Relaxed structures: amorphous Si50Al33Y17 oxide

A learned potential made each cell by melting and quenching, and DFT then relaxed it at 0 K.

A cell of the glass, with its volume free (Al12O63Si18Y6), relaxed in r2SCAN+rVV10:
99
Lattice="10.8396 0 0 0 10.8396 0 0 0 10.8396" pbc="T T T"
Si 9.473 6.582 0.134
O 7.413 10.012 0.201
Y 0.289 0.71 0.395
O 2.256 1.944 0.363
Si 1.345 5.339 0.486
O 10.549 5.38 0.492
O 1.868 6.843 0.511
O 0.338 9.281 0.511
O 4.635 3.504 0.946
O 7.644 3.718 0.988
O 4.607 7.119 1.004
Al 8.433 2.216 1.394
O 9.467 7.571 1.418
Al 3.142 2.87 1.581
O 1.928 4.376 1.785
O 10.119 2.126 1.922
Si 10.482 8.721 1.931
O 7.211 1.344 2.244
Y 7.11 9.848 2.214
Si 4.973 6.968 2.54
O 1.071 0.386 2.599
O 9.522 9.837 2.65
Y 6.042 3.195 2.855
O 5.413 5.416 2.941
O 3.832 2.133 2.965
O 0.674 8.136 3.039
O 5.916 8.181 3.057
Si 0.136 1.571 3.178
Al 1.451 4.295 3.488
O 1.236 2.599 3.734
O 3.749 7.012 3.678
O 7.987 3.925 3.794
Y 2.869 0.747 4.304
O 7.599 10.175 4.345
O 9.935 1.133 4.353
O 0.331 5.053 4.515
Al 4.476 5.398 4.515
Al 9.29 10.268 4.489
O 2.74 4.873 4.583
Si 0.867 8.409 4.641
O 4.739 10.559 4.611
O 5.134 3.751 4.923
O 2.179 9.317 4.883
Si 8.537 4.287 5.218
Y 4.365 8.456 5.204
O 10.279 8.994 5.225
Al 6.332 10.809 5.322
O 6.624 1.68 5.458
Si 1.553 5.501 5.643
O 0.764 7.067 5.611
O 8.67 5.884 5.711
O 5.425 6.402 5.66
O 9.522 3.206 5.881
O 0.735 1.544 6.121
Si 9.944 1.671 6.138
Si 5.986 3.013 6.089
O 3.173 2.059 6.192
O 9.233 0.164 6.298
O 7.18 4.177 6.345
Al 6.92 5.975 6.377
O 6.233 9.392 6.428
O 2.697 6.299 6.642
Si 1.749 2.634 6.737
O 1.324 4.185 6.711
Y 9.78 7.41 7
O 5.364 2.752 7.509
O 3.618 8.602 7.464
O 7.332 7.151 7.566
Si 6.945 8.747 7.739
O 8.579 9.138 7.739
O 9.721 1.674 7.873
Al 3.95 1.851 7.926
Si 2.66 7.299 7.919
Si 9.125 10.779 7.989
O 4.172 0.189 8.288
O 2.01 2.177 8.293
O 1.146 7.94 8.269
O 7.647 0.388 8.466
Si 4.275 9.507 8.742
O 5.835 8.974 8.9
O 10.398 10.292 9.008
O 3.404 6.626 9.147
Al 9.551 2.617 9.333
O 8.647 4.059 9.32
O 3.792 2.893 9.457
O 9.91 7.368 9.607
Al 0.205 8.72 9.611
Si 1.987 2.877 9.817
O 6.071 4.418 9.826
O 0.317 2.556 9.975
Al 7.262 0.595 10.134
O 1.914 4.481 10.081
O 3.424 9.13 10.07
O 6.004 1.768 10.307
Si 5.183 3.137 10.297
Si 7.571 4.556 10.424
O 8.844 1.524 10.606
Al 3.404 7.447 10.684
O 7.96 6.081 10.788

A cell of the glass, with its volume free (Al12O63Si18Y6), relaxed in r2SCAN+rVV10:
99
Lattice="10.9946 0 0 0 10.9946 0 0 0 10.9946" pbc="T T T"
O 7.42 0.866 0.062
Al 2.765 10.193 0.077
O 5.427 3.421 0.258
O 6.906 8.788 0.609
O 9.325 2.68 0.846
O 1.275 7.448 0.751
O 9.607 10.986 0.771
O 7.894 6.377 0.901
O 1.286 10.609 0.977
Si 8.619 1.272 1.133
O 4.025 9.682 1.121
O 4.803 1.139 1.37
Si 7.273 7.618 1.678
Al 5.086 2.802 1.89
O 3.763 3.981 2.105
Si 4.761 10.681 2.158
O 2.85 6.28 2.392
O 5.953 7.014 2.438
Si 1.514 7.233 2.352
O 8.259 1.145 2.673
Al 0.908 10.185 2.686
O 6.176 10.229 2.731
O 8.261 8.196 2.816
O 0.25 6.484 3.022
O 1.781 8.65 3.083
O 10.291 9.788 3.118
O 5.988 2.677 3.319
Si 3.432 5.045 3.287
O 3.886 10.919 3.487
Al 7.354 0.08 3.601
Si 9.223 8.907 3.876
Si 5.962 6.52 3.977
O 1.431 0.152 4.052
O 4.747 5.453 4.111
O 2.363 4.522 4.364
O 7.351 5.871 4.448
Si 2.907 0.561 4.579
Si 10.843 6.526 4.635
O 3.261 2.145 4.702
Si 6.646 2.617 4.768
O 8.086 3.356 4.772
O 8.215 9.924 4.753
O 9.914 5.241 4.905
O 5.572 7.819 4.85
O 9.896 7.861 4.894
O 6.918 0.983 5.121
Si 8.374 4.879 5.262
Si 2.483 3.344 5.452
O 1.173 6.787 5.481
Y 1.916 8.812 5.595
O 1.016 2.807 5.824
O 5.712 3.205 5.901
O 3.102 10.846 5.998
Al 7.381 10.608 6.221
Si 5.313 8.215 6.385
O 5.966 9.703 6.613
O 8.139 4.989 6.83
O 3.754 8.42 6.763
O 3.155 3.756 6.913
O 10.046 1.902 7.073
Si 0.543 2.452 7.311
Al 4.817 3.109 7.343
O 5.907 7.108 7.382
O 0.937 9.379 7.353
O 8.283 10.951 7.692
Y 4.033 10.439 7.956
Si 8.93 1.402 8.135
O 1.617 1.469 8.123
O 4.843 1.531 8.079
Al 7.498 4.18 8.184
O 7.706 2.436 8.291
O 0.587 3.806 8.259
O 5.703 4.372 8.324
Al 5.077 6.059 8.442
Al 2.21 4.524 8.612
O 3.413 5.744 8.732
Si 0.959 9.016 8.89
O 0.754 7.417 9.148
O 5.746 9.843 9.42
O 9.729 1.211 9.516
O 7.957 7.856 9.505
O 2.439 9.376 9.541
Si 2.23 1.84 9.624
O 3.049 3.236 9.59
O 8.374 4.77 9.558
O 10.821 9.842 9.746
Al 6.213 8.246 10.044
O 3.266 0.675 10.109
O 5.362 6.696 10.095
Y 8.396 10.018 10.052
Y 5.576 1.488 10.18
Y 10.258 3.721 10.339
Al 8.517 6.357 10.296
O 1.563 5.149 10.359
Si 0.726 6.549 10.501
O 0.943 1.889 10.606
O 10.223 6.023 10.713
Al 10.991 0.342 10.764
Y 4.004 5.046 10.977

A cell of the glass, with its volume free (Al12O63Si18Y6), relaxed in r2SCAN+rVV10:
99
Lattice="10.984 0 0 0 10.984 0 0 0 10.984" pbc="T T T"
O 0.878 3.463 0.049
O 1.5 7.573 0
Si 2.1 9.033 0.143
O 10.106 5.703 0.221
O 3.703 9.07 0.439
Si 4.76 10.304 0.548
Si 7.875 2.385 0.734
O 5.412 6.387 0.802
O 8.261 9.32 1.101
O 6.31 2.706 1.205
Al 3.874 5.612 1.236
O 1.402 9.844 1.373
O 7.933 6.47 1.465
O 4.27 3.895 1.72
Si 9.481 5.965 1.694
O 8.77 2.309 2.047
Al 6.384 6.291 2.245
O 10.324 7.27 2.221
O 5.02 10.421 2.172
O 3.064 6.463 2.481
Si 5.569 3.381 2.564
Al 8.589 9.96 2.683
O 9.936 0.082 2.81
O 9.542 4.825 2.801
Si 1.614 9.799 3.016
Si 9.641 1.605 3.2
O 6.26 4.762 3.162
O 5.712 7.517 3.332
Al 4.67 8.952 3.267
O 0.09 2.428 3.372
O 2.984 9.049 3.367
O 7.339 10.865 3.402
O 1.664 0.302 3.617
Al 5.765 0.424 3.57
O 5.418 2.133 3.558
O 1.325 4.91 3.677
Si 10.356 7.805 3.743
O 0.501 8.937 3.834
Si 2.51 5.944 3.91
O 8.943 8.661 3.969
Al 10.664 4.785 4.132
Si 1.324 1.737 4.26
O 2.695 2.522 4.43
O 8.829 1.859 4.6
O 3.807 5.175 4.616
O 5.107 10.077 4.676
O 10.369 6.542 4.758
O 2.057 7.022 5.037
Y 5.75 6.145 5.273
Al 3.476 3.662 5.467
O 0.531 1.615 5.702
Al 8.388 8.993 5.655
O 10.498 4.117 5.783
O 6.778 8.339 5.776
Si 8.29 1.237 6.007
O 4.372 7.935 6.068
Si 5.448 9.208 6.072
O 8.437 10.643 6.125
Al 2.619 8.113 6.229
O 5.038 3.63 6.293
O 7.446 5.593 6.342
O 6.776 1.705 6.364
Si 10.623 2.677 6.536
O 2.354 4.051 6.753
O 9.38 8.139 6.788
Y 10.659 6.316 7.04
O 2.516 9.767 7.006
O 9.244 2.033 7.088
Si 5.973 2.771 7.303
O 2.725 1.446 7.376
O 5.418 10.076 7.381
O 1.444 7.734 7.582
Si 2.105 2.838 7.762
Si 7.66 5.217 7.892
O 0.447 2.855 7.99
Si 1.369 9.325 8.111
O 6.913 3.779 8.162
O 9.261 5.007 8.178
O 10.917 9.993 8.163
Y 3.93 0.107 8.436
Al 9.556 8.908 8.377
O 5.191 2.012 8.533
O 7.041 6.303 8.916
O 10.231 7.48 9.112
O 2.726 3.215 9.246
O 0.947 5.345 9.293
O 8.216 9.335 9.378
O 2.104 9.708 9.577
Y 10.076 3.763 9.807
Si 1.895 4.325 10.179
Al 0.229 6.693 10.251
Y 4.664 2.866 10.515
Y 7.132 7.549 10.554
O 3.218 5.042 10.73
O 6.041 9.733 10.727
Al 7.757 10.315 10.738
O 4.253 0.693 10.811
O 8.251 3.613 10.797
O 7.844 1.024 10.87

A cell of the glass, with its volume free (Al12O63Si18Y6), relaxed in r2SCAN+rVV10:
99
Lattice="10.8938 0 0 0 10.8938 0 0 0 10.8938" pbc="T T T"
O 4.57 3.791 0.002
Y 8.734 9.363 0.213
O 7.024 2.708 0.344
O 8.488 7.039 0.317
O 2.984 10.44 0.555
Al 3.834 1.019 0.651
O 0.518 1.065 0.771
O 9.723 3.142 0.784
O 2.163 4.202 1.148
Al 2.961 8.783 1.105
O 6.255 6.204 1.459
O 10.346 8.939 1.529
Si 10.497 2.015 1.629
O 7.009 0.005 1.737
Si 7.76 6.819 1.74
Al 6.766 1.761 1.881
O 4.893 1.608 1.997
O 4.419 8.244 2
O 7.403 8.427 2.067
O 9.298 1.084 2.346
Si 4.993 6.737 2.338
O 1.915 8.745 2.532
O 3.78 5.778 2.578
Al 2.667 4.485 2.782
Si 0.322 8.983 2.85
O 0.424 2.574 2.908
O 8.601 6.133 2.914
Si 7.033 9.769 2.903
O 7.099 2.754 3.271
O 3.262 0.343 3.51
Si 4.101 1.686 3.511
O 3.37 3.075 3.526
Si 9.56 0.25 3.73
O 0.105 10.407 3.655
O 5.693 6.975 3.812
O 1.377 4.803 3.923
O 8.336 10.03 3.865
O 10.824 7.886 4.012
Y 3.684 9.269 3.99
O 5.859 9.89 3.993
Si 0.447 3.536 4.19
Al 9.142 5.622 4.504
O 9.833 4 4.593
O 5.284 1.701 4.696
Si 6.408 2.943 4.714
O 5.682 4.407 4.9
Si 6.093 5.989 5.015
O 9.218 1.048 5.057
O 7.65 5.909 5.432
O 0.879 2.531 5.471
Si 0.243 7.794 5.613
Y 6.971 0.096 5.823
O 10.347 6.299 5.854
O 1.835 7.778 5.885
O 7.27 2.591 6.046
O 4.021 9.063 6.099
O 2.806 0.71 6.29
O 5.287 6.678 6.251
O 10.266 8.803 6.514
Si 1.877 1.947 6.678
Y 9.737 2.345 6.654
Al 3.442 7.387 6.696
O 7.223 8.93 6.77
O 9.141 4.382 7.13
Al 3.806 10.486 7.123
O 2.846 3.153 7.175
O 3.047 5.803 7.234
Si 10.298 5.474 7.353
O 8.726 0.097 7.486
O 0.731 4.576 7.45
Al 6.111 7.739 7.469
Al 8.867 9.099 7.502
O 5.457 0.111 7.583
Y 7.063 4.537 7.661
O 0.775 1.533 7.819
Si 2.319 4.552 7.824
O 4.438 7.849 8.213
O 7.02 6.598 8.371
O 10.03 6.458 8.543
O 6.04 3.054 8.739
O 3.033 9.998 8.665
Si 8.86 0.615 9.039
O 8.975 2.23 9.016
O 8.639 8.494 9.12
Al 5.871 10.885 9.3
O 2.438 4.457 9.429
Si 3.899 8.791 9.441
Al 8.486 6.632 9.451
O 8.164 4.818 9.671
O 10.065 10.717 9.741
O 7.528 0.137 9.818
Y 1.301 0.446 9.843
O 5.291 9.408 9.996
Si 5.676 2.818 10.241
O 5.13 1.238 10.324
Al 8.599 3.347 10.414
O 2.975 7.978 10.467
O 2.735 2.067 10.599
Si 2.912 3.697 10.754

A cell of the glass, with its volume free (Al12O63Si18Y6), relaxed in r2SCAN+rVV10:
99
Lattice="10.9361 0 0 0 10.9361 0 0 0 10.9361" pbc="T T T"
Al 4.855 6.055 0.011
O 8.067 5.887 0.415
O 3.019 6.008 0.444
O 1.699 8.395 0.374
O 10.126 2.335 0.541
Al 10.895 3.953 0.59
O 4.952 7.688 0.56
O 9.915 10.441 0.727
O 5.889 1.777 0.82
O 5.985 10.086 0.787
Al 7.302 4.403 0.879
O 1.617 3.714 1.001
O 5.598 4.838 1.004
O 1.257 0.69 1.132
O 9.808 7.731 1.21
Si 10.571 0.929 1.258
Si 9.049 6.342 1.601
Si 5.568 0.431 1.689
Al 2.629 4.886 1.76
O 10.049 4.994 1.758
Si 9.857 9.212 1.832
Y 2.323 9.799 2.014
O 4.002 0.451 2.083
Y 2.445 2.088 2.486
O 3.799 3.874 2.587
O 7.315 3.874 2.577
O 10.058 1.241 2.778
O 0.219 9.434 2.771
O 8.587 9.605 2.765
Al 5.509 4.42 2.917
O 6.504 0.311 3.017
O 8.24 6.593 2.978
O 1.852 5.823 3.075
O 5.191 6.236 3.307
O 0.856 3.318 3.562
Y 9.363 3.341 3.621
O 1.936 0.359 3.743
Si 7.284 9.984 3.689
Al 6.741 6.992 3.764
O 6.376 8.681 3.907
O 2.834 8.869 4.13
Si 1.035 4.8 4.168
Y 3.45 6.725 4.505
Y 10.208 10.739 4.476
O 10.499 5.228 4.644
O 5.554 4.064 4.701
Si 2.382 10.267 4.894
O 7.995 10.463 5.068
O 2.185 4.881 5.314
O 7.011 6.203 5.346
O 9.521 1.891 5.369
O 9.592 8.469 5.411
O 8.138 3.959 5.613
Si 6.607 4.649 5.739
O 1.016 10.214 5.776
O 3.548 10.855 5.832
Y 9.23 6.469 6.065
Al 8.468 9.361 6.434
Si 8.5 2.525 6.483
O 7.072 1.807 6.62
O 3.513 6.358 6.808
Al 2.647 4.76 6.995
O 1.484 7.978 7.048
O 6.293 4.587 7.321
O 4.086 8.792 7.301
Al 0.719 9.54 7.38
O 9.897 10.076 7.449
Si 3.76 10.414 7.377
O 7.925 7.894 7.478
O 7.205 10.125 7.531
O 3.859 3.721 7.554
Si 2.962 7.652 7.584
Al 6.478 0.751 7.826
O 9.09 2.91 7.905
O 9.964 6.031 7.994
O 4.806 0.42 8.052
O 1.384 4.834 8.117
O 2.31 10.344 8.183
Si 5.108 4.259 8.398
Si 7.378 8.895 8.63
Si 0.071 5.288 8.892
O 2.719 7.631 9.241
Si 9.847 10.271 9.155
O 4.873 5.588 9.294
O 0.387 9.511 9.295
O 9.921 0.883 9.436
O 7.092 1.004 9.442
O 5.471 3.057 9.435
O 6.002 8.735 9.429
Al 9.356 2.544 9.602
O 8.594 9.344 9.626
O 10.412 4.052 9.82
Al 2.132 9.493 9.801
O 0.636 6.171 10.217
Si 6.494 2.185 10.304
O 7.804 3.163 10.607
Si 1.957 6.978 10.579
O 3.69 9.842 10.554
Si 5.142 9.097 10.765

A cell of the glass, with its volume free (Al11O63Si18Y7), relaxed in r2SCAN+rVV10:
99
Lattice="10.9437 0 0 0 10.9437 0 0 0 10.9437" pbc="T T T"
Al 10.216 1.815 0.083
O 5.279 5.788 0.202
Si 3.732 1.258 0.307
O 3.962 10.63 0.337
O 8.892 0.758 0.449
O 7.832 4.427 0.396
O 1.33 7.975 0.706
Y 3.149 6.595 0.768
Y 5.66 3.867 1.162
O 8.466 6.931 1.282
Si 2.33 3.539 1.407
O 2.841 1.989 1.479
O 3.604 4.49 1.567
O 10.704 10.068 1.637
O 10.683 2.355 1.661
Si 8.38 5.347 1.655
O 7.266 10.65 1.965
O 9.839 4.867 2.082
Al 9.205 10.867 2.14
Al 0.855 8.791 2.174
O 6.128 2.192 2.515
O 4.019 7.324 2.528
Si 10.75 3.627 2.642
O 1.364 4.064 2.592
O 7.22 5.165 2.814
O 2.273 9.499 2.824
Si 7.035 0.994 2.965
O 8.653 1.394 3.207
O 0.035 7.837 3.383
O 9.026 9.765 3.697
Si 4.003 7.073 4.059
Si 9.711 8.387 4.124
O 10.328 3.403 4.164
Al 7.097 6.094 4.27
Si 2.811 9.779 4.254
O 8.547 7.178 4.369
O 3.97 10.813 4.393
O 6.724 0.504 4.511
O 2.967 5.915 4.543
Al 9.237 2.228 4.702
O 5.547 6.848 4.66
O 3.472 8.385 5.001
O 1.472 10.124 5.233
Al 5.141 0.756 5.251
O 1.641 1.764 5.356
O 4.352 2.296 5.384
O 10.061 0.799 5.468
Si 0.698 0.565 5.837
O 8.054 2.916 5.794
O 9.839 8.52 5.79
O 7.803 5.598 5.884
Y 8.211 10.318 6.012
Si 2.932 2.44 6.117
Si 2.615 5.549 6.075
Si 8.742 7.142 6.167
O 2.45 3.991 6.273
O 7.55 8.168 6.646
O 5.762 10.553 6.575
Si 7.539 4.118 6.733
O 1.431 6.502 6.706
Y 5.322 8.053 6.743
O 5.919 4.288 6.781
O 3.948 6.032 6.907
O 9.792 6.344 7.107
Y 1.863 9.083 7.306
O 0.765 0.18 7.398
O 3.118 1.67 7.54
Si 4.998 5.12 7.818
Si 0.246 6.539 7.9
O 3.858 8.896 7.894
Si 6.178 0.256 8.047
O 7.782 10.913 8.142
O 5.751 1.777 8.156
O 8.108 4.12 8.22
O 5.788 6.433 8.419
O 1.026 2.799 8.477
O 0.425 8 8.551
Al 1.591 1.101 8.807
O 4.246 4.14 8.809
Al 4.274 2.383 8.905
O 0.555 5.363 8.945
O 2.193 10.173 9.221
O 5.541 10.321 9.259
Si 0.681 3.867 9.568
Al 3.865 9.648 9.702
Al 8.699 4.578 9.765
O 8.957 6.309 9.752
O 2.941 1.657 9.877
O 0.334 0.818 10.098
O 10.086 3.476 10.15
Al 5.553 7.063 10.074
O 4.099 8 10.313
O 6.933 8.063 10.399
Y 0.35 9.545 10.391
O 9.172 8.941 10.525
Si 8.454 7.508 10.683
Y 7.358 10.345 10.652
O 5.043 2.186 10.796
O 1.635 4.003 10.902
